Relaxed structures from a DFT study of a regular O atom near the interface of amorphous SiO2 on β-Ga2O3(-201)

They can include metastable forms and reference structures, such as a clean host or a free molecule. Learned potentials proposed many of the starting structures, and made any amorphous part.

A reaction's end (Ga60HO156Si33, charge +1), relaxed in HSE06:
250
Lattice="10.5862 0 0 0.3246 10.5813 0 0 0 27.0751" pbc="T T T"
Ga 4.091 6.841 0.348
Ga 7.97 0.605 0.372
Ga 10.242 2.918 0.69
Ga 1.746 4.777 0.714
O 9.753 1.135 0.814
O 3.499 5.17 0.837
O 5.811 7.195 0.922
O 8.022 9.416 0.895
O 1.415 3.036 1.113
O 8.967 6.575 1.06
O 2.04 0.354 1.211
O 10.752 8.924 1.26
O 6.908 1.664 1.382
O 3.009 8.026 1.373
Ga 6.361 8.857 1.373
O 4.095 2.39 1.486
O 6.276 4.489 1.472
O 5.106 10.126 1.514
O 9.041 3.898 1.582
O 0.809 6.013 1.671
Ga 4.546 4.096 2.233
Ga 0.125 0.095 2.293
Ga 5.296 1.225 2.346
Ga 7.419 3.244 2.305
Ga 6.566 6.113 2.348
Ga 9.019 8.473 2.276
Ga 2.457 2.116 2.425
Ga 1.467 7.56 2.449
Ga 3.511 9.619 2.441
Ga 9.672 5.49 2.559
O 7.192 8.019 2.984
O 0.759 1.549 3.295
O 1.696 9.328 3.331
O 9.501 10.072 3.25
O 2.959 3.699 3.394
O 5.056 5.691 3.384
O 10.037 7.309 3.419
O 3.462 0.754 3.464
O 5.768 2.878 3.46
O 7.94 5.347 3.462
O 6.356 0.1 3.617
O 8.521 2.279 3.634
O 10.715 4.387 3.717
O 4.541 8.537 3.665
O 2.318 6.534 3.778
Ga 8.015 0.616 4.178
Ga 10.205 2.701 4.209
Ga 1.831 4.828 4.254
Ga 4.035 6.88 4.28
Ga 6.184 9.058 4.279
Ga 1.538 9.424 5.242
Ga 3.407 0.937 5.32
Ga 5.59 3.08 5.277
Ga 7.766 5.234 5.31
Ga 9.929 7.328 5.297
O 1.029 7.767 5.843
O 3.22 9.833 5.837
O 5.096 1.401 5.864
O 7.284 3.552 5.851
O 9.464 5.65 5.879
O 0.049 0.041 6.013
O 7.887 0.718 6.046
O 6.573 6.421 6.029
O 8.718 8.515 5.995
O 2.254 2.143 6.086
O 10.088 2.814 6.071
O 4.434 4.254 6.086
O 1.675 4.915 6.105
O 3.843 7.028 6.112
O 6.011 9.167 6.09
Ga 9.382 10.045 7.037
Ga 6.086 0.366 7.137
Ga 0.691 1.565 7.087
Ga 8.292 2.465 7.078
Ga 2.89 3.671 7.126
Ga 10.5 4.55 7.115
Ga 5.046 5.792 7.109
Ga 2.076 6.67 7.094
Ga 7.193 7.928 7.111
Ga 4.225 8.804 7.132
O 9.489 1.226 8.085
O 3.268 5.416 8.123
O 0.526 6.091 8.118
O 5.438 7.554 8.097
O 2.669 8.209 8.102
O 7.607 9.685 8.082
O 4.84 10.366 8.109
O 6.764 1.887 8.157
O 1.094 3.318 8.159
O 8.94 3.959 8.155
O 10.405 8.955 8.244
O 1.695 0.49 8.32
O 6.096 4.723 8.319
O 8.246 6.818 8.289
O 3.917 2.615 8.379
Ga 9.933 7.285 8.831
Ga 7.771 5.154 8.91
Ga 1.503 9.397 8.86
Ga 3.367 0.951 8.976
Ga 5.593 3.07 8.97
Ga 9.353 1.332 9.929
Ga 0.954 3.42 10.039
Ga 3.13 5.519 9.978
Ga 5.272 7.665 9.962
Ga 7.431 9.814 9.954
O 6.995 8.086 10.4
O 9.154 10.243 10.403
O 4.822 5.963 10.47
O 0.414 1.767 10.579
O 2.632 3.874 10.613
O 9.824 7.303 10.682
O 4.189 8.911 10.686
O 1.315 9.41 10.692
O 5.982 0.358 10.823
O 3.146 1.141 10.788
O 5.63 3.238 10.823
O 7.668 5.199 10.782
O 2.036 6.761 10.774
O 10.363 4.572 10.933
O 8.321 2.283 11.261
Ga 7.978 7.035 11.607
Ga 10.223 9.167 11.608
Ga 0.496 6.179 11.687
Ga 2.7 8.365 11.74
Ga 5.739 4.919 11.803
Ga 1.489 0.695 11.907
Ga 6.421 1.835 11.972
Ga 3.54 2.791 12.014
Ga 8.775 4.136 11.982
Ga 4.664 10.447 11.953
O 8.646 8.645 12.455
O 10.381 0.165 12.638
O 6.368 6.471 12.628
O 2.939 9.998 12.681
O 4.76 1.583 12.776
O 4.198 4.411 12.831
O 0.691 7.852 12.834
Ga 9.123 1.408 12.906
O 1.926 2.303 12.927
O 8.965 5.948 12.944
O 1.414 5.155 13.021
O 3.651 7.281 13.012
O 6.982 3.684 13.171
O 5.697 9.37 13.181
O 7.487 0.742 13.343
O 9.688 3.098 13.341
Ga 7.474 9.512 13.522
Ga 3.093 5.676 13.569
Ga 0.84 3.534 13.732
Ga 5.385 7.635 13.716
Si 8.404 6.575 14.412
Si 0.549 7.872 14.464
O 7.381 7.851 14.521
Si 6.992 3.869 14.82
O 9.767 7.22 15.043
O 0.86 9.369 14.954
O 1.652 6.852 15.07
O 7.794 5.255 15.16
O 4.833 7.254 15.411
O 7.662 2.558 15.527
O 5.506 3.973 15.498
O 0.763 4.17 15.452
O 9.263 0.393 15.644
O 3.149 5.156 15.657
Si 1.51 5.484 15.947
Si 0.495 10.438 16.094
O 1.162 1.138 16.288
Si 8.11 1.28 16.392
O 3.256 2.79 16.436
Si 4.191 4.101 16.401
Si 4.859 8.043 16.766
O 6.859 0.379 16.909
O 3.906 9.379 16.856
O 6.379 8.504 17.155
Si 2.127 2.006 17.279
O 0.951 5.913 17.38
O 0.539 9.567 17.446
O 8.907 1.736 17.716
O 4.511 4.584 17.926
O 4.27 7.156 18.012
Si 6.747 9.816 18
O 3.015 1.063 18.224
O 8.119 4.167 18.199
O 1.299 2.951 18.313
Si 3.813 10.123 18.295
Si 4.891 5.911 18.805
O 6.491 6.138 18.838
Si 0.206 6.266 18.765
O 9.171 6.433 18.755
O 5.365 10.159 18.842
Si 8.473 2.75 18.863
Si 1.017 9.205 18.938
O 7.988 9.547 19.021
Si 7.918 5.48 19.123
O 2.6 9.463 19.178
O 0.792 7.655 19.295
O 7.099 2.231 19.575
Si 0.647 3.447 19.71
O 0.578 5.057 19.76
O 10.561 10.079 19.845
O 9.737 2.842 19.865
O 4.325 5.881 20.33
Si 9.01 9.791 20.252
O 7.901 4.971 20.663
Si 6.995 1.579 21.047
O 1.473 3.026 21.023
O 8.117 0.448 21.114
O 5.521 0.92 21.325
O 9.086 8.555 21.3
O 3.355 10.296 21.761
Si 4.406 5.583 21.928
Si 7.309 4.356 22.036
Si 4.128 0.856 22.088
O 7.333 2.73 22.119
O 5.737 4.703 22.185
O 3.542 2.3 22.315
Si 2.314 3.363 22.347
O 3.039 4.797 22.339
O 0.869 8.818 22.53
Si 9.799 8.653 22.752
Si 2.123 9.811 22.801
O 4.528 6.86 22.928
O 8.268 4.911 23.197
O 1.201 0.633 23.263
O 9.251 9.994 23.491
O 9.323 7.338 23.559
O 4.629 0.478 23.724
O 1.409 3.131 23.692
O 3.045 9.217 23.987
H 5.396 0.952 24.09
Si 8.287 6.217 24.149
O 6.748 6.644 24.261
Si 0.887 1.75 24.376
Si 5.232 7.138 24.392
O 5.518 8.748 24.637
O 9.904 1.584 24.714
Si 4.34 9.786 24.724
Si 8.97 0.234 24.883
O 7.629 0.717 25.617
O 8.73 5.82 25.623
O 4.281 6.707 25.597
O 1.676 1.455 25.77
O 9.887 9.708 25.913
O 4.047 10.498 26.115
O 0.228 7.254 26.302
O 1.766 9.421 26.287
Si 2.206 0.207 26.676
O 10.704 4.649 26.721
Si 0.349 8.8 26.698
Si 9.8 6.06 26.795
